Relaxed surfaces of Pd5Pt5Al2 (C2/m)

Miller indices refer to the conventional cell with roughly a = 12.0 Å, b = 4.0 Å, c = 8.7 Å, beta = 117.6°. A slab's termination, or an adsorbate's site, needn't be the most stable one. Unless it was free, the lattice is the bulk crystal's, which may come from another functional.

A (31-3) slab (8 Al, 20 Pd and 20 Pt atoms), relaxed in RPBE:
48
Lattice="8.4937 0 0 2.7662 9.5604 0 0 0 21.2886" pbc="T T F"
Pd 2.779 1.704 7.228
Pd 7.01 4.032 7.209
Pd 1.372 4.17 7.246
Pt 4.117 4.419 7.249
Pt 8.339 6.437 7.178
Al 2.695 6.555 7.186
Pt 4.186 8.664 7.197
Pd 6.968 8.837 7.183
Pd 9.857 8.78 7.163
Pt 8.485 1.641 7.323
Pt 5.664 1.66 7.339
Al 5.7 6.486 7.336
Al 8.357 4.834 9.362
Pt 9.908 6.976 9.378
Pd 4.169 7.116 9.449
Pt 2.828 0.027 9.503
Pd 4.221 2.437 9.533
Al 2.888 4.731 9.522
Pt 5.632 4.785 9.483
Pd 7.036 7.15 9.51
Pd 11.238 9.546 9.53
Pt 8.462 9.552 9.528
Pt 1.348 2.626 9.577
Pd 7.098 2.486 9.69
Pd 9.866 5.403 11.598
Pt 7.122 5.263 11.712
Pd 1.434 0.739 11.778
Pd 4.301 0.773 11.84
Pt 2.838 3.103 11.805
Al 5.582 3.158 11.766
Pd 4.248 5.452 11.756
Pt 2.774 7.897 11.761
Pt 5.642 7.862 11.785
Pd 8.491 7.904 11.758
Pt 7.055 0.912 11.91
Al 8.606 3.055 11.927
Pt 2.806 6.229 13.949
Al 2.77 1.403 13.953
Pt 4.353 3.47 14.04
Pd 7.097 3.719 14.043
Pt 8.479 6.248 13.966
Al 5.774 1.333 14.103
Pt 8.624 1.452 14.11
Pd 1.46 3.857 14.08
Pd 5.69 6.185 14.061
Pd 4.268 8.613 14.106
Pd 9.873 8.669 14.125
Pt 7.05 8.786 14.092

A (31-3) slab with H added as an adsorbate (8 Al, 1 H, 20 Pd and 20 Pt atoms), relaxed in RPBE with the first 24 atoms held:
49
Lattice="8.4937 0 0 2.7662 9.5604 0 0 0 21.2886" pbc="T T F"
Pt 8.339 6.437 5.928
Al 2.695 6.555 5.936
Pt 4.186 8.664 5.947
Pd 6.968 8.837 5.933
Pd 9.857 8.78 5.913
Pd 2.779 1.704 5.978
Pd 7.01 4.032 5.959
Pd 1.372 4.17 5.996
Pt 4.117 4.419 5.999
Pt 8.485 1.641 6.073
Pt 5.664 1.66 6.089
Al 5.7 6.486 6.086
Al 8.357 4.834 8.112
Pt 9.908 6.976 8.128
Pt 5.632 4.785 8.233
Pd 4.169 7.116 8.199
Pt 2.828 0.027 8.253
Pd 4.221 2.437 8.283
Pt 1.348 2.626 8.327
Al 2.888 4.731 8.272
Pd 7.036 7.15 8.26
Pd 11.238 9.546 8.28
Pt 8.462 9.552 8.278
Pd 7.098 2.486 8.44
Pd 9.87 5.413 10.368
Pd 1.44 0.734 10.533
Al 5.579 3.161 10.51
Pt 7.122 5.261 10.46
Pd 4.249 5.464 10.51
Pt 2.776 7.901 10.513
Pt 5.654 7.867 10.538
Pd 8.491 7.902 10.509
Pd 4.304 0.779 10.585
Pt 2.834 3.108 10.558
Pt 7.06 0.912 10.654
Al 8.607 3.049 10.673
Al 2.774 1.404 12.703
Pt 2.771 6.205 12.732
Pt 8.479 6.242 12.722
Al 5.782 1.338 12.849
Pt 4.359 3.459 12.785
Pd 7.1 3.71 12.797
Pd 1.451 3.833 12.843
Pd 5.712 6.163 12.834
Pt 7.061 8.803 12.839
Pt 8.617 1.445 12.86
Pd 4.271 8.633 12.868
Pd 9.862 8.673 12.869
H 4.118 6.839 13.604

A (31-3) slab with H added as an adsorbate (8 Al, 1 H, 20 Pd and 20 Pt atoms), relaxed in RPBE with the first 24 atoms held:
49
Lattice="8.4937 0 0 2.7662 9.5604 0 0 0 21.2886" pbc="T T F"
Pt 8.339 6.437 5.928
Al 2.695 6.555 5.936
Pt 4.186 8.664 5.947
Pd 6.968 8.837 5.933
Pd 9.857 8.78 5.913
Pd 2.779 1.704 5.978
Pd 7.01 4.032 5.959
Pd 1.372 4.17 5.996
Pt 4.117 4.419 5.999
Pt 8.485 1.641 6.073
Pt 5.664 1.66 6.089
Al 5.7 6.486 6.086
Al 8.357 4.834 8.112
Pt 9.908 6.976 8.128
Pt 5.632 4.785 8.233
Pd 4.169 7.116 8.199
Pt 2.828 0.027 8.253
Pd 4.221 2.437 8.283
Pt 1.348 2.626 8.327
Al 2.888 4.731 8.272
Pd 7.036 7.15 8.26
Pd 11.238 9.546 8.28
Pt 8.462 9.552 8.278
Pd 7.098 2.486 8.44
Pd 9.864 5.408 10.361
Pd 1.44 0.745 10.528
Al 5.583 3.165 10.512
Pt 7.122 5.273 10.457
Pd 4.253 5.461 10.502
Pt 2.769 7.899 10.507
Pt 5.641 7.871 10.534
Pd 8.485 7.907 10.515
Pd 4.304 0.781 10.588
Pt 2.842 3.113 10.551
Pt 7.06 0.917 10.66
Al 8.607 3.057 10.667
Al 2.771 1.405 12.702
Pt 2.809 6.223 12.702
Pt 8.517 6.215 12.749
Al 5.78 1.343 12.849
Pt 4.35 3.478 12.785
Pd 7.095 3.695 12.781
Pd 1.465 3.846 12.827
Pd 5.661 6.154 12.825
Pd 4.246 8.609 12.845
Pt 7.034 8.812 12.844
Pt 8.639 1.452 12.858
Pd 9.883 8.688 12.868
H 7.226 7.06 13.593

A (31-3) slab with H added as an adsorbate (8 Al, 1 H, 20 Pd and 20 Pt atoms), relaxed in RPBE with the first 24 atoms held:
49
Lattice="8.4937 0 0 2.7662 9.5604 0 0 0 21.2886" pbc="T T F"
Pt 8.339 6.437 5.928
Al 2.695 6.555 5.936
Pt 4.186 8.664 5.947
Pd 6.968 8.837 5.933
Pd 9.857 8.78 5.913
Pd 2.779 1.704 5.978
Pd 7.01 4.032 5.959
Pd 1.372 4.17 5.996
Pt 4.117 4.419 5.999
Pt 8.485 1.641 6.073
Pt 5.664 1.66 6.089
Al 5.7 6.486 6.086
Al 8.357 4.834 8.112
Pt 9.908 6.976 8.128
Pt 5.632 4.785 8.233
Pd 4.169 7.116 8.199
Pt 2.828 0.027 8.253
Pd 4.221 2.437 8.283
Pt 1.348 2.626 8.327
Al 2.888 4.731 8.272
Pd 7.036 7.15 8.26
Pd 11.238 9.546 8.28
Pt 8.462 9.552 8.278
Pd 7.098 2.486 8.44
Pd 9.868 5.393 10.341
Pd 1.437 0.732 10.531
Al 5.58 3.153 10.513
Pt 7.126 5.249 10.453
Pd 4.251 5.454 10.502
Pt 2.772 7.892 10.512
Pd 8.48 7.901 10.52
Pd 4.299 0.767 10.581
Pt 2.843 3.098 10.555
Pt 5.664 7.866 10.55
Pt 7.055 0.899 10.657
Al 8.606 3.042 10.671
Al 2.768 1.391 12.697
Pt 2.808 6.198 12.695
Pt 8.48 6.213 12.701
Al 5.769 1.319 12.842
Pt 4.35 3.458 12.786
Pd 7.092 3.692 12.785
Pd 1.457 3.836 12.824
Pd 5.691 6.156 12.798
Pd 4.263 8.591 12.841
Pt 8.623 1.433 12.859
Pd 9.878 8.649 12.866
Pt 7.042 8.774 12.938
H 7.11 8.836 14.504

A (31-3) slab with CO added as an adsorbate (8 Al, 1 C, 1 O, 20 Pd and 20 Pt atoms), relaxed in RPBE with the first 24 atoms held:
50
Lattice="8.4937 0 0 2.7662 9.5604 0 0 0 21.2886" pbc="T T F"
Pt 8.339 6.437 5.928
Al 2.695 6.555 5.936
Pt 4.186 8.664 5.947
Pd 6.968 8.837 5.933
Pd 9.857 8.78 5.913
Pd 2.779 1.704 5.978
Pd 7.01 4.032 5.959
Pd 1.372 4.17 5.996
Pt 4.117 4.419 5.999
Pt 8.485 1.641 6.073
Pt 5.664 1.66 6.089
Al 5.7 6.486 6.086
Al 8.357 4.834 8.112
Pt 9.908 6.976 8.128
Pt 5.632 4.785 8.233
Pd 4.169 7.116 8.199
Pt 2.828 0.027 8.253
Pd 4.221 2.437 8.283
Pt 1.348 2.626 8.327
Al 2.888 4.731 8.272
Pd 7.036 7.15 8.26
Pd 11.238 9.546 8.28
Pt 8.462 9.552 8.278
Pd 7.098 2.486 8.44
Pd 9.877 5.419 10.389
Pd 1.445 0.715 10.545
Al 5.577 3.158 10.508
Pt 7.12 5.262 10.46
Pd 4.243 5.463 10.509
Pt 2.774 7.894 10.509
Pt 5.648 7.86 10.539
Pd 8.485 7.895 10.508
Pd 4.302 0.776 10.58
Pt 7.061 0.901 10.649
Pt 2.826 3.103 10.556
Al 8.608 3.04 10.67
Al 2.77 1.392 12.707
Pt 8.465 6.222 12.724
Al 5.786 1.326 12.846
Pt 4.353 3.426 12.784
Pd 7.094 3.694 12.78
Pd 1.445 3.812 12.842
Pt 2.761 6.19 12.796
Pt 7.055 8.806 12.829
Pt 8.613 1.423 12.854
Pd 5.683 6.148 12.88
Pd 4.262 8.592 12.907
Pd 9.842 8.66 12.86
C 4.101 6.819 14.153
O 4.174 6.831 15.342

A (31-3) slab with CO added as an adsorbate (8 Al, 1 C, 1 O, 20 Pd and 20 Pt atoms), relaxed in RPBE with the first 24 atoms held:
50
Lattice="8.4937 0 0 2.7662 9.5604 0 0 0 21.2886" pbc="T T F"
Pt 8.339 6.437 5.928
Al 2.695 6.555 5.936
Pt 4.186 8.664 5.947
Pd 6.968 8.837 5.933
Pd 9.857 8.78 5.913
Pd 2.779 1.704 5.978
Pd 7.01 4.032 5.959
Pd 1.372 4.17 5.996
Pt 4.117 4.419 5.999
Pt 8.485 1.641 6.073
Pt 5.664 1.66 6.089
Al 5.7 6.486 6.086
Al 8.357 4.834 8.112
Pt 9.908 6.976 8.128
Pt 5.632 4.785 8.233
Pd 4.169 7.116 8.199
Pt 2.828 0.027 8.253
Pd 4.221 2.437 8.283
Pt 1.348 2.626 8.327
Al 2.888 4.731 8.272
Pd 7.036 7.15 8.26
Pd 11.238 9.546 8.28
Pt 8.462 9.552 8.278
Pd 7.098 2.486 8.44
Pt 7.13 5.265 10.448
Pd 9.883 5.428 10.392
Pd 1.429 0.735 10.52
Al 5.581 3.164 10.5
Pd 4.243 5.471 10.529
Pt 5.653 7.867 10.536
Pd 8.496 7.903 10.503
Pd 4.296 0.776 10.581
Pt 7.052 0.9 10.64
Pt 2.831 3.111 10.55
Pt 2.795 7.858 10.561
Al 8.605 3.055 10.671
Al 2.768 1.421 12.693
Pt 8.433 6.263 12.716
Al 5.785 1.35 12.843
Pt 8.597 1.478 12.839
Pt 4.375 3.443 12.768
Pd 7.097 3.75 12.798
Pd 1.448 3.848 12.828
Pd 5.716 6.217 12.807
Pt 7.06 8.81 12.841
Pt 2.809 6.284 12.871
Pd 4.297 8.685 12.852
Pd 9.859 8.709 12.852
C 2.862 5.976 14.698
O 2.908 5.85 15.849

A (31-3) slab with CO added as an adsorbate (8 Al, 1 C, 1 O, 20 Pd and 20 Pt atoms), relaxed in RPBE with the first 24 atoms held:
50
Lattice="8.4937 0 0 2.7662 9.5604 0 0 0 21.2886" pbc="T T F"
Pt 8.339 6.437 5.928
Al 2.695 6.555 5.936
Pt 4.186 8.664 5.947
Pd 6.968 8.837 5.933
Pd 9.857 8.78 5.913
Pd 2.779 1.704 5.978
Pd 7.01 4.032 5.959
Pd 1.372 4.17 5.996
Pt 4.117 4.419 5.999
Pt 8.485 1.641 6.073
Pt 5.664 1.66 6.089
Al 5.7 6.486 6.086
Al 8.357 4.834 8.112
Pt 9.908 6.976 8.128
Pt 5.632 4.785 8.233
Pd 4.169 7.116 8.199
Pt 2.828 0.027 8.253
Pd 4.221 2.437 8.283
Pt 1.348 2.626 8.327
Al 2.888 4.731 8.272
Pd 7.036 7.15 8.26
Pd 11.238 9.546 8.28
Pt 8.462 9.552 8.278
Pd 7.098 2.486 8.44
Pd 9.87 5.428 10.383
Pd 1.444 0.754 10.525
Pt 2.849 3.125 10.547
Al 5.583 3.172 10.508
Pt 7.129 5.283 10.453
Pd 4.265 5.473 10.512
Pt 2.776 7.906 10.509
Pt 5.647 7.877 10.526
Pd 8.492 7.911 10.511
Pd 4.298 0.777 10.606
Pt 7.055 0.919 10.66
Al 8.612 3.065 10.658
Al 2.771 1.423 12.702
Pt 2.824 6.233 12.714
Al 5.78 1.358 12.846
Pt 8.647 1.469 12.848
Pt 4.347 3.491 12.785
Pd 7.093 3.695 12.765
Pd 1.468 3.862 12.823
Pt 8.523 6.227 12.811
Pd 4.253 8.629 12.833
Pd 5.679 6.166 12.858
Pd 9.899 8.709 12.863
Pt 7.042 8.778 12.869
C 7.271 7.158 14.153
O 7.194 7.04 15.338

A (311) slab (8 Al, 20 Pd and 20 Pt atoms), relaxed in RPBE:
48
Lattice="8.4937 0 0 0.099 9.5802 0 0 0 21.4685" pbc="T T F"
Pd 7.085 0.67 7.228
Pd 4.354 5.781 7.226
Pd 7.197 5.941 7.185
Pd 1.448 0.974 7.288
Pt 1.483 5.765 7.347
Pt 2.877 8.146 7.255
Al 5.609 8.059 7.315
Pd 2.916 3.331 7.384
Pt 5.767 3.312 7.38
Pt 0.043 3.394 7.428
Al 0.274 8.112 7.417
Pt 4.353 0.808 7.477
Pt 7.138 7.536 9.409
Pt 0.04 0.245 9.528
Al 2.774 0.188 9.451
Pt 5.782 5.038 9.549
Pd 4.372 7.523 9.51
Al 5.841 0.309 9.613
Pt 2.956 5.024 9.6
Pd 1.547 7.456 9.614
Pd 4.323 2.492 9.691
Pd 7.174 2.607 9.666
Pd 0.089 5.046 9.667
Pt 1.567 2.5 9.838
Pt 4.382 9.247 11.631
Pd 5.86 6.7 11.802
Pd 7.269 9.139 11.803
Pd 1.627 9.254 11.777
Pt 5.81 1.921 11.94
Al 8.503 1.857 11.856
Pd 4.403 4.29 11.854
Pt 0.167 6.708 11.92
Pt 2.994 6.722 11.869
Al 3.077 1.978 12.018
Pd 1.577 4.224 11.958
Pt 7.305 4.211 12.06
Pt 1.498 1.358 13.991
Pt 5.907 8.352 14.041
Al 5.675 3.634 14.051
Pt 4.467 5.981 14.121
Pt 0.182 8.434 14.088
Pd 3.033 8.415 14.084
Pd 4.403 1.192 14.18
Pd 7.259 1.496 14.24
Pt 3.072 3.6 14.214
Al 0.34 3.687 14.154
Pd 1.595 5.965 14.243
Pd 7.247 5.805 14.283

A (311) slab with H added as an adsorbate (8 Al, 1 H, 20 Pd and 20 Pt atoms), relaxed in RPBE with the first 24 atoms held:
49
Lattice="8.4937 0 0 0.099 9.5802 0 0 0 21.4685" pbc="T T F"
Pd 7.197 5.941 5.935
Pd 7.085 0.67 5.978
Pd 1.448 0.974 6.038
Pd 4.354 5.781 5.976
Pt 2.877 8.146 6.005
Pd 2.916 3.331 6.134
Pt 5.767 3.312 6.13
Pt 1.483 5.765 6.097
Al 5.609 8.059 6.065
Pt 4.353 0.808 6.227
Pt 0.043 3.394 6.178
Al 0.274 8.112 6.167
Al 2.774 0.188 8.201
Pt 7.138 7.536 8.159
Pt 0.04 0.245 8.278
Pt 2.956 5.024 8.35
Pt 5.782 5.038 8.299
Pd 4.372 7.523 8.26
Al 5.841 0.309 8.363
Pd 4.323 2.492 8.441
Pd 7.174 2.607 8.416
Pd 0.089 5.046 8.417
Pd 1.547 7.456 8.364
Pt 1.567 2.5 8.588
Pt 4.386 9.237 10.391
Pd 1.628 9.244 10.526
Al 8.508 1.854 10.599
Pd 4.405 4.28 10.6
Pt 3.002 6.713 10.621
Pd 5.861 6.699 10.554
Pd 7.285 9.129 10.561
Pt 5.814 1.908 10.686
Pd 1.578 4.225 10.709
Pt 0.176 6.7 10.673
Al 3.079 1.97 10.756
Pt 7.304 4.203 10.803
Pt 1.495 1.378 12.731
Al 5.681 3.628 12.798
Pt 5.891 8.357 12.793
Pd 4.405 1.201 12.931
Al 0.332 3.679 12.899
Pt 4.487 5.966 12.868
Pd 3.054 8.424 12.863
Pt 0.159 8.465 12.872
Pd 7.25 1.475 12.982
Pt 3.08 3.599 12.953
Pd 7.248 5.79 13.026
Pd 1.612 5.94 13.007
H 1.452 7.748 13.737

A (311) slab with H added as an adsorbate (8 Al, 1 H, 20 Pd and 20 Pt atoms), relaxed in RPBE with the first 24 atoms held:
49
Lattice="8.4937 0 0 0.099 9.5802 0 0 0 21.4685" pbc="T T F"
Pd 7.197 5.941 5.935
Pd 7.085 0.67 5.978
Pd 1.448 0.974 6.038
Pd 4.354 5.781 5.976
Pt 2.877 8.146 6.005
Pd 2.916 3.331 6.134
Pt 5.767 3.312 6.13
Pt 1.483 5.765 6.097
Al 5.609 8.059 6.065
Pt 4.353 0.808 6.227
Pt 0.043 3.394 6.178
Al 0.274 8.112 6.167
Al 2.774 0.188 8.201
Pt 7.138 7.536 8.159
Pt 0.04 0.245 8.278
Pt 2.956 5.024 8.35
Pt 5.782 5.038 8.299
Pd 4.372 7.523 8.26
Al 5.841 0.309 8.363
Pd 4.323 2.492 8.441
Pd 7.174 2.607 8.416
Pd 0.089 5.046 8.417
Pd 1.547 7.456 8.364
Pt 1.567 2.5 8.588
Pt 4.382 9.25 10.375
Pd 1.624 9.246 10.527
Al 8.507 1.854 10.602
Pd 4.404 4.28 10.604
Pt 2.997 6.712 10.619
Pd 5.855 6.699 10.554
Pd 7.279 9.13 10.56
Pt 5.817 1.914 10.69
Pd 1.579 4.221 10.711
Pt 0.175 6.703 10.661
Al 3.075 1.973 10.762
Pt 7.305 4.211 10.811
Pt 1.495 1.363 12.738
Al 5.679 3.633 12.801
Pd 3.051 8.425 12.822
Pt 5.866 8.368 12.781
Pd 4.403 1.208 12.932
Al 0.339 3.68 12.902
Pt 4.472 5.974 12.871
Pt 0.167 8.447 12.875
Pd 7.256 1.481 12.988
Pt 3.076 3.602 12.961
Pd 1.6 5.951 13.026
Pd 7.247 5.799 13.05
H 0.354 7.099 13.865

A (311) slab with CO added as an adsorbate (8 Al, 1 C, 1 O, 20 Pd and 20 Pt atoms), relaxed in RPBE with the first 24 atoms held:
50
Lattice="8.4937 0 0 0.099 9.5802 0 0 0 21.4685" pbc="T T F"
Pd 7.197 5.941 5.935
Pd 7.085 0.67 5.978
Pd 1.448 0.974 6.038
Pd 4.354 5.781 5.976
Pt 2.877 8.146 6.005
Pd 2.916 3.331 6.134
Pt 5.767 3.312 6.13
Pt 1.483 5.765 6.097
Al 5.609 8.059 6.065
Pt 4.353 0.808 6.227
Pt 0.043 3.394 6.178
Al 0.274 8.112 6.167
Al 2.774 0.188 8.201
Pt 7.138 7.536 8.159
Pt 0.04 0.245 8.278
Pt 2.956 5.024 8.35
Pt 5.782 5.038 8.299
Pd 4.372 7.523 8.26
Al 5.841 0.309 8.363
Pd 4.323 2.492 8.441
Pd 7.174 2.607 8.416
Pd 0.089 5.046 8.417
Pd 1.547 7.456 8.364
Pt 1.567 2.5 8.588
Pt 4.373 9.259 10.387
Pd 1.601 9.244 10.538
Al 8.505 1.868 10.6
Pd 4.403 4.303 10.602
Pt 2.991 6.734 10.617
Pd 5.845 6.72 10.573
Pd 7.263 9.136 10.565
Pt 5.808 1.929 10.69
Pd 1.576 4.23 10.704
Pt 0.163 6.717 10.672
Al 3.08 1.991 10.762
Pt 7.298 4.227 10.786
Pt 1.517 1.393 12.736
Al 5.665 3.665 12.802
Pd 3.045 8.447 12.834
Pd 4.403 1.239 12.94
Al 0.351 3.719 12.902
Pt 4.444 5.992 12.88
Pt 5.873 8.38 12.917
Pt 0.219 8.503 12.927
Pd 7.274 1.615 12.988
Pt 3.066 3.628 12.958
Pd 7.237 5.772 13.011
Pd 1.597 5.983 12.979
C 7.302 8.464 14.34
O 7.257 8.477 15.526

A (311) slab with CO added as an adsorbate (8 Al, 1 C, 1 O, 20 Pd and 20 Pt atoms), relaxed in RPBE with the first 24 atoms held:
50
Lattice="8.4937 0 0 0.099 9.5802 0 0 0 21.4685" pbc="T T F"
Pd 7.197 5.941 5.935
Pd 7.085 0.67 5.978
Pd 1.448 0.974 6.038
Pd 4.354 5.781 5.976
Pt 2.877 8.146 6.005
Pd 2.916 3.331 6.134
Pt 5.767 3.312 6.13
Pt 1.483 5.765 6.097
Al 5.609 8.059 6.065
Pt 4.353 0.808 6.227
Pt 0.043 3.394 6.178
Al 0.274 8.112 6.167
Al 2.774 0.188 8.201
Pt 7.138 7.536 8.159
Pt 0.04 0.245 8.278
Pt 2.956 5.024 8.35
Pt 5.782 5.038 8.299
Pd 4.372 7.523 8.26
Al 5.841 0.309 8.363
Pd 4.323 2.492 8.441
Pd 7.174 2.607 8.416
Pd 0.089 5.046 8.417
Pd 1.547 7.456 8.364
Pt 1.567 2.5 8.588
Pt 4.389 9.226 10.404
Pd 1.635 9.241 10.529
Al 8.506 1.853 10.592
Pd 4.406 4.282 10.599
Pt 3.003 6.72 10.625
Pd 5.864 6.699 10.551
Pd 7.3 9.116 10.572
Pt 5.814 1.898 10.682
Al 3.083 1.971 10.748
Pd 1.579 4.239 10.716
Pt 0.18 6.697 10.662
Pt 7.302 4.197 10.803
Pt 1.49 1.413 12.719
Al 5.678 3.633 12.797
Pt 5.89 8.365 12.8
Pd 4.396 1.209 12.926
Al 0.323 3.69 12.896
Pt 4.497 5.973 12.863
Pd 3.029 8.429 12.924
Pt 0.152 8.48 12.927
Pd 7.247 1.491 12.986
Pt 3.08 3.619 12.954
Pd 7.247 5.796 13.011
Pd 1.616 5.983 13.04
C 1.436 7.768 14.274
O 1.581 7.755 15.454
